Relaxed structures from a DFT study of one Ga atom on free-standing monolayer 1H-WS2 with a vacancy of one W and three of its S neighbours (cut from the upper face)

They can include metastable forms and reference structures, such as a clean host or a free molecule. Learned potentials proposed many of the starting structures, and made any amorphous part.

A slab (GaS51W26, net moment 1 μB), relaxed in r2SCAN+rVV10:
78
Lattice="14.2655 8.2362 0 -14.2655 8.2362 0 0 0 17" pbc="T T F"
S -1.613 4.598 6.423
S 1.615 4.601 6.43
S 9.485 7.289 6.441
S 11.123 10.023 6.426
S 0.042 1.747 6.494
S -4.768 4.523 6.526
S 4.746 4.526 6.498
S -9.544 7.252 6.522
S -6.353 7.269 6.533
S -3.19 7.297 6.51
S -0.002 7.338 6.482
S 3.181 7.311 6.511
S 6.33 7.294 6.512
S -11.128 9.928 6.483
S -7.949 10.018 6.513
S -4.771 10.024 6.515
S 7.936 10.045 6.533
S -1.587 10.051 6.516
S 1.587 10.058 6.52
S 4.764 10.054 6.536
S -6.354 12.768 6.5
S -3.148 12.755 6.476
S 0.049 12.825 6.502
S 3.156 12.824 6.542
S 6.326 12.78 6.561
S -1.272 15.642 6.974
W -1.502 2.76 7.89
W 1.518 2.78 7.918
W 11.086 8.144 7.936
W -0.004 5.475 8.006
W -4.742 13.699 8.039
W -1.609 13.653 8.026
W -6.337 5.445 8.107
W -3.168 5.454 8.063
W 3.169 5.463 8.057
W 6.328 5.454 8.064
W -11.101 8.15 8.105
W -7.944 8.193 8.082
W -4.767 8.2 8.086
W -1.593 8.213 8.064
W 1.584 8.216 8.069
W 4.758 8.212 8.087
W 7.933 8.194 8.071
W -9.555 10.933 8.055
W -6.358 10.941 8.071
W -3.187 10.947 8.08
W 6.352 10.946 8.109
W 9.57 10.916 8.064
W -0.005 10.97 8.081
W 3.168 10.962 8.091
W 1.567 13.708 8.114
W 4.729 13.706 8.117
S 1.179 15.782 9.049
S 11.336 9.925 9.53
S 3.006 1.808 9.575
S -4.718 4.503 9.639
S -1.535 4.5 9.566
S 1.529 4.532 9.578
S 4.739 4.525 9.622
S -3.166 7.28 9.634
S -0.007 7.28 9.608
S 3.162 7.285 9.633
S 6.35 7.28 9.638
S 9.577 7.285 9.592
S -7.966 10.041 9.627
S -4.774 10.036 9.644
S -1.591 10.038 9.637
S 1.572 10.04 9.64
S 7.98 10.016 9.642
S -6.334 12.788 9.612
S -3.183 12.81 9.626
S -9.548 7.324 9.673
S -6.349 7.287 9.656
S 4.754 10.036 9.662
S -0.058 12.842 9.651
S 3.105 12.798 9.67
S 6.337 12.777 9.673
Ga 0.164 2.266 10.577

A slab (GaS51W26, net moment 1 μB), relaxed in r2SCAN+rVV10:
78
Lattice="14.2655 8.2362 0 -14.2655 8.2362 0 0 0 17" pbc="T T F"
Ga 13.034 8.759 6.032
S -1.612 4.632 7.715
S 1.63 4.614 7.733
S 9.472 7.317 7.746
S 11.117 10.049 7.721
S -4.774 4.56 7.823
S 4.757 4.567 7.804
S -9.545 7.304 7.826
S -6.351 7.305 7.832
S -3.188 7.328 7.81
S 3.182 7.343 7.81
S 6.329 7.33 7.817
S 0.002 7.358 7.783
S -11.1 9.998 7.774
S -7.931 10.053 7.814
S -4.766 10.054 7.82
S -1.586 10.078 7.817
S 1.589 10.086 7.818
S 4.758 10.087 7.835
S 7.922 10.08 7.83
S -6.352 12.801 7.807
S -3.158 12.783 7.78
S 0.044 12.847 7.793
S 3.15 12.86 7.84
S 0.05 1.769 7.854
S 6.318 12.821 7.858
S -1.315 15.654 8.272
W -1.524 2.81 9.193
W 1.575 2.812 9.248
W 0.004 5.491 9.303
W 9.519 5.495 9.347
W 11.058 8.171 9.253
W -1.609 13.658 9.333
W 4.735 2.733 9.358
W -9.544 5.513 9.412
W -6.34 5.482 9.403
W -3.164 5.482 9.358
W 3.166 5.499 9.359
W 6.333 5.491 9.369
W -11.104 8.228 9.396
W -7.938 8.23 9.384
W -4.763 8.229 9.388
W -1.59 8.238 9.363
W 1.586 8.245 9.368
W 4.754 8.246 9.389
W 7.928 8.231 9.376
W -6.35 10.974 9.378
W -3.184 10.978 9.384
W -0.002 10.997 9.377
W 3.166 10.997 9.389
W 6.344 10.983 9.407
W 9.553 10.953 9.36
W 1.554 13.738 9.409
S -13.109 7.598 10.273
S -2.945 1.734 10.826
S 3.042 1.861 10.892
S -4.72 4.537 10.936
S -1.53 4.518 10.866
S 1.538 4.553 10.883
S 4.742 4.564 10.925
S 7.93 4.584 10.921
S -3.161 7.303 10.934
S -0.003 7.299 10.904
S 3.16 7.316 10.937
S 6.345 7.318 10.942
S 9.563 7.317 10.909
S -7.952 10.072 10.936
S -4.766 10.064 10.949
S -1.585 10.063 10.936
S 1.573 10.07 10.939
S 7.972 10.058 10.942
S -3.185 12.837 10.934
S -7.936 4.582 10.968
S -6.347 7.318 10.958
S -9.56 7.37 10.966
S 4.75 10.073 10.962
S 3.1 12.839 10.965
S -0.053 12.866 10.952

A slab (GaS51W26, net moment 1 μB), relaxed in r2SCAN+rVV10:
78
Lattice="14.2655 8.2362 0 -14.2655 8.2362 0 0 0 17" pbc="T T F"
S 0.085 1.771 6.893
S -1.591 4.561 6.915
S 1.61 4.583 6.923
S 9.515 7.331 6.911
S -11.101 10 6.946
S 11.093 10.066 6.926
S -3.166 12.783 6.919
S 0.052 12.846 6.944
S -1.5 15.507 6.883
S -4.765 4.569 6.984
S 4.752 4.567 6.971
S -9.549 7.304 6.97
S -6.348 7.313 6.988
S -3.176 7.309 6.977
S 0.001 7.327 6.962
S 3.177 7.322 6.98
S 6.343 7.328 6.977
S -7.931 10.061 6.973
S -4.754 10.055 6.978
S -1.581 10.069 6.97
S 1.584 10.07 6.973
S 4.755 10.075 6.988
S 7.923 10.076 6.984
S -6.348 12.804 6.96
S 6.325 12.818 7.007
S 3.163 12.852 6.97
W -1.539 2.734 8.439
W 1.563 2.777 8.439
W 11.122 8.197 8.436
W -1.625 13.727 8.436
W 4.74 2.738 8.527
W -3.155 5.465 8.531
W -0.002 5.464 8.497
W 3.162 5.479 8.535
W 6.34 5.49 8.529
W 9.53 5.502 8.493
W -11.093 8.228 8.548
W -7.944 8.232 8.536
W -4.755 8.229 8.545
W -1.587 8.232 8.529
W 1.585 8.235 8.535
W 4.758 8.237 8.546
W 7.951 8.232 8.529
W -6.34 10.978 8.533
W -3.166 10.991 8.532
W -0.004 10.996 8.526
W 3.161 10.997 8.536
W 9.523 10.971 8.535
W 1.59 13.728 8.546
W -6.341 5.488 8.557
W 6.339 10.98 8.557
W 4.721 13.744 8.556
Ga 13.743 8.523 8.662
S -12.994 7.501 9.722
S 11.192 10.006 10.041
S 3.063 1.853 10.063
S -1.539 4.493 10.063
S 1.537 4.532 10.069
S -4.735 4.558 10.105
S 4.753 4.564 10.095
S 7.945 4.588 10.076
S -6.35 7.326 10.109
S -3.159 7.3 10.097
S -0.004 7.295 10.078
S 3.164 7.31 10.101
S 6.361 7.318 10.096
S 9.601 7.317 10.06
S -9.558 7.361 10.116
S -7.941 10.072 10.093
S -4.75 10.073 10.099
S -1.579 10.072 10.093
S 1.569 10.075 10.093
S 4.743 10.07 10.11
S 7.948 10.054 10.105
S 3.108 12.83 10.115
S 6.325 12.818 10.117
S -3.159 12.872 10.065
S -0.076 12.892 10.06

A slab (GaS51W26, net moment 1 μB), relaxed in r2SCAN+rVV10:
78
Lattice="14.2655 8.2362 0 -14.2655 8.2362 0 0 0 17" pbc="T T F"
S -1.626 15.518 6.819
S -3.192 1.853 6.914
S 9.473 7.333 6.915
S -3.153 12.772 6.92
S -4.767 4.578 7.039
S -1.601 4.592 6.956
S 1.632 4.582 6.981
S 4.759 4.576 7.016
S -9.562 7.306 7.037
S -6.354 7.313 7.041
S -3.177 7.318 7.021
S 0.013 7.324 7.014
S 3.186 7.334 7.031
S 6.337 7.339 7.017
S -11.082 10.003 6.999
S -7.928 10.059 7.011
S -4.754 10.051 7.007
S -1.57 10.053 7
S 1.607 10.065 7.021
S 4.763 10.088 7.049
S 7.926 10.094 7.03
S -6.351 12.803 6.983
S 0.057 12.792 6.952
S 3.173 12.848 7.025
S -7.941 4.591 7.065
S 0.063 1.681 7.236
Ga 0.452 15.888 7.736
W -1.579 2.761 8.445
W 11.1 8.21 8.39
W -1.587 13.723 8.428
W 1.637 2.791 8.516
W -3.159 10.991 8.548
W -4.725 13.737 8.497
W -4.718 2.73 8.57
W -9.549 5.512 8.619
W -6.34 5.492 8.613
W -3.157 5.485 8.583
W 0.008 5.466 8.552
W 3.177 5.498 8.589
W 6.353 5.498 8.565
W -11.128 8.235 8.598
W -7.949 8.238 8.588
W -4.755 8.237 8.589
W -1.583 8.233 8.573
W 1.594 8.24 8.587
W 4.766 8.247 8.599
W 7.951 8.237 8.562
W -9.509 10.978 8.571
W -6.333 10.983 8.564
W 0.006 10.985 8.557
W 3.165 11.008 8.599
W 6.348 10.99 8.614
W 1.579 13.739 8.559
S -12.941 7.506 10.005
S 11.271 9.939 10.039
S 3.111 1.849 10.136
S -1.548 4.5 10.099
S 1.565 4.556 10.131
S 4.774 4.575 10.136
S -3.161 7.315 10.146
S -0.001 7.298 10.125
S 6.377 7.323 10.138
S 9.62 7.318 10.053
S -7.925 10.08 10.136
S -4.739 10.09 10.13
S -1.581 10.079 10.123
S 1.571 10.082 10.146
S 7.972 10.054 10.146
S -6.296 12.833 10.099
S -3.125 12.884 10.057
S -0.06 12.889 10.08
S -7.935 4.589 10.175
S -4.725 4.551 10.152
S -6.349 7.336 10.159
S 3.176 7.323 10.157
S -9.57 7.368 10.168
S 4.753 10.078 10.168
S 3.109 12.854 10.181

A slab (GaS51W26, net moment 1 μB), relaxed in r2SCAN+rVV10:
78
Lattice="14.2655 8.2362 0 -14.2655 8.2362 0 0 0 17" pbc="T T F"
S -12.551 7.271 6.769
S 12.538 7.271 6.768
S -3.203 1.852 6.982
S 3.19 1.851 6.982
S -1.621 4.624 7.018
S 1.607 4.624 7.018
S -9.445 7.32 6.992
S 9.432 7.32 6.992
S -3.2 12.773 6.991
S -0.007 12.778 6.972
S 3.187 12.773 6.991
S -7.902 4.567 7.078
S -4.764 4.584 7.101
S 4.751 4.584 7.101
S 7.889 4.567 7.078
S -6.334 7.329 7.104
S -3.187 7.345 7.103
S -0.007 7.343 7.093
S 3.174 7.345 7.103
S 6.321 7.329 7.104
S -7.936 10.083 7.09
S -4.772 10.066 7.101
S -1.592 10.066 7.08
S 1.578 10.066 7.08
S 4.758 10.066 7.101
S 7.923 10.083 7.09
S -0.007 1.576 7.515
W -11.101 8.184 8.427
W 11.088 8.184 8.427
Ga -0.007 15.865 8.408
W -1.635 2.821 8.526
W 1.622 2.821 8.526
W -1.627 13.765 8.459
W 1.613 13.765 8.46
W 4.718 2.73 8.633
W -0.007 5.474 8.618
W 9.518 5.501 8.585
W -7.948 8.24 8.642
W 7.934 8.24 8.641
W -3.171 11.007 8.636
W -0.007 11.008 8.616
W 3.158 11.007 8.636
W 9.534 10.966 8.632
W 4.734 13.737 8.585
W -6.345 5.496 8.662
W -3.171 5.508 8.657
W 3.157 5.508 8.657
W 6.332 5.496 8.662
W -4.765 8.25 8.675
W 4.752 8.25 8.675
W -1.597 8.254 8.658
W 1.583 8.253 8.658
W -6.354 10.989 8.658
W 6.341 10.989 8.658
S -9.628 7.325 10.125
S 9.615 7.325 10.124
S -11.272 9.926 10.105
S 11.259 9.926 10.104
S -3.117 12.914 10.135
S 3.103 12.913 10.135
S -0.007 12.976 10.078
S -1.57 4.536 10.186
S 1.557 4.537 10.187
S -7.964 4.599 10.198
S -4.744 4.556 10.212
S 4.73 4.556 10.212
S 7.951 4.6 10.198
S -6.372 7.331 10.226
S -3.173 7.331 10.232
S -0.007 7.308 10.199
S 3.16 7.331 10.232
S 6.358 7.331 10.225
S -7.968 10.067 10.211
S -4.752 10.102 10.222
S -1.58 10.112 10.204
S 1.567 10.112 10.204
S 4.739 10.101 10.222
S 7.955 10.067 10.21

A slab (GaS51W26, net moment 1 μB), relaxed in r2SCAN+rVV10:
78
Lattice="14.2655 8.2362 0 -14.2655 8.2362 0 0 0 17" pbc="T T F"
S -3.125 1.829 6.424
S -1.578 4.617 6.439
S 9.468 7.335 6.422
S -3.185 12.775 6.43
S -4.739 4.579 6.531
S 1.637 4.587 6.475
S 4.76 4.587 6.516
S 7.902 4.571 6.482
S -9.535 7.329 6.541
S -6.333 7.322 6.535
S -3.16 7.346 6.511
S 0.023 7.357 6.499
S 3.192 7.357 6.514
S 6.343 7.352 6.51
S -11.091 10.019 6.501
S -7.925 10.07 6.52
S -4.749 10.064 6.51
S -1.556 10.101 6.497
S 1.607 10.112 6.512
S 4.786 10.105 6.532
S 7.957 10.105 6.525
S 0.094 12.909 6.481
S 3.204 12.878 6.521
S -1.499 15.563 6.493
S -7.913 4.605 6.559
S 0.075 1.518 6.972
W -1.516 2.803 7.934
W 11.116 8.157 7.887
W -1.654 13.768 7.918
W 1.629 2.806 8.025
W 0.023 5.496 8.038
W 9.514 5.503 8.005
W -4.676 2.727 8.062
W 4.755 2.757 8.08
W -9.514 5.526 8.116
W -6.311 5.5 8.108
W -3.137 5.507 8.07
W 3.184 5.524 8.08
W 6.349 5.511 8.064
W -7.918 8.249 8.09
W -4.741 8.247 8.086
W -11.096 8.263 8.113
W -1.567 8.267 8.063
W 1.603 8.273 8.07
W 4.772 8.266 8.085
W 7.95 8.254 8.062
W -6.331 10.994 8.069
W -3.155 10.998 8.057
W 0.011 11.045 8.054
W 3.19 11.021 8.081
W 6.373 11.003 8.106
W 1.645 13.776 8.104
S -13.088 7.562 9.045
S -2.934 1.693 9.526
S 3.106 1.867 9.649
S -1.528 4.538 9.591
S -4.691 4.554 9.64
S 1.572 4.59 9.625
S 4.769 4.596 9.637
S 7.95 4.604 9.608
S -3.138 7.335 9.637
S 0.016 7.33 9.611
S 6.37 7.34 9.634
S 9.595 7.318 9.565
S 3.179 7.354 9.643
S -7.917 10.092 9.64
S -4.736 10.093 9.633
S -1.557 10.108 9.621
S 1.579 10.115 9.626
S 7.999 10.072 9.637
S -3.168 12.885 9.577
S -0.071 12.965 9.575
S -7.905 4.597 9.672
S -6.322 7.338 9.661
S -9.539 7.386 9.669
S 4.772 10.093 9.655
S 3.14 12.845 9.671
Ga -1.886 15.202 10.578

A slab (GaS51W26, net moment 1 μB), relaxed in r2SCAN+rVV10:
78
Lattice="14.2655 8.2362 0 -14.2655 8.2362 0 0 0 17" pbc="T T F"
Ga -13.178 7.611 6.455
S -3.174 1.832 7.284
S -1.604 4.591 7.315
S 1.622 4.588 7.344
S 9.487 7.329 7.316
S -3.162 12.775 7.345
S -7.947 4.588 7.427
S -4.774 4.57 7.398
S 4.745 4.568 7.393
S 7.91 4.568 7.376
S -9.572 7.305 7.418
S -6.363 7.312 7.408
S -3.186 7.326 7.385
S -0.001 7.338 7.375
S 3.174 7.34 7.392
S 6.328 7.332 7.385
S -11.12 9.985 7.393
S -7.948 10.06 7.396
S -4.77 10.053 7.392
S -1.584 10.08 7.393
S 1.579 10.089 7.395
S 4.751 10.091 7.407
S 7.92 10.085 7.398
S 0.057 12.874 7.393
S 3.153 12.873 7.417
S 0.09 1.578 7.744
S -1.317 15.61 7.753
W -1.577 2.76 8.802
W 11.086 8.221 8.804
W -4.717 2.723 8.933
W 1.601 2.814 8.895
W -3.166 5.485 8.939
W 0.001 5.476 8.909
W 6.333 5.497 8.943
W 9.524 5.498 8.91
W -1.594 8.239 8.942
W 1.582 8.249 8.949
W 7.931 8.235 8.94
W -6.353 10.977 8.95
W -1.636 13.679 8.896
W 4.731 2.737 8.956
W -9.54 5.508 8.99
W -6.345 5.486 8.976
W 3.165 5.506 8.955
W -11.145 8.204 9.007
W -7.952 8.236 8.963
W -4.767 8.23 8.961
W 4.754 8.25 8.961
W -3.186 10.978 8.955
W -0.005 11.007 8.955
W 3.156 11.005 8.962
W 6.341 10.988 8.976
W 1.587 13.786 9.005
S -13.003 7.508 10.201
S -2.986 1.724 10.431
S 3.071 1.85 10.517
S -4.728 4.546 10.511
S -1.554 4.506 10.452
S -7.931 4.578 10.545
S 1.547 4.581 10.504
S 4.75 4.577 10.512
S 7.936 4.593 10.489
S -6.354 7.322 10.53
S -3.167 7.307 10.511
S -0.01 7.303 10.488
S 3.163 7.333 10.52
S 6.353 7.325 10.512
S 9.585 7.329 10.453
S -9.557 7.359 10.545
S -7.947 10.075 10.517
S -4.769 10.066 10.52
S -1.588 10.07 10.511
S 1.566 10.08 10.517
S 4.746 10.078 10.53
S 7.964 10.057 10.511
S -3.193 12.841 10.505
S 3.113 12.833 10.544
S -0.066 12.887 10.518
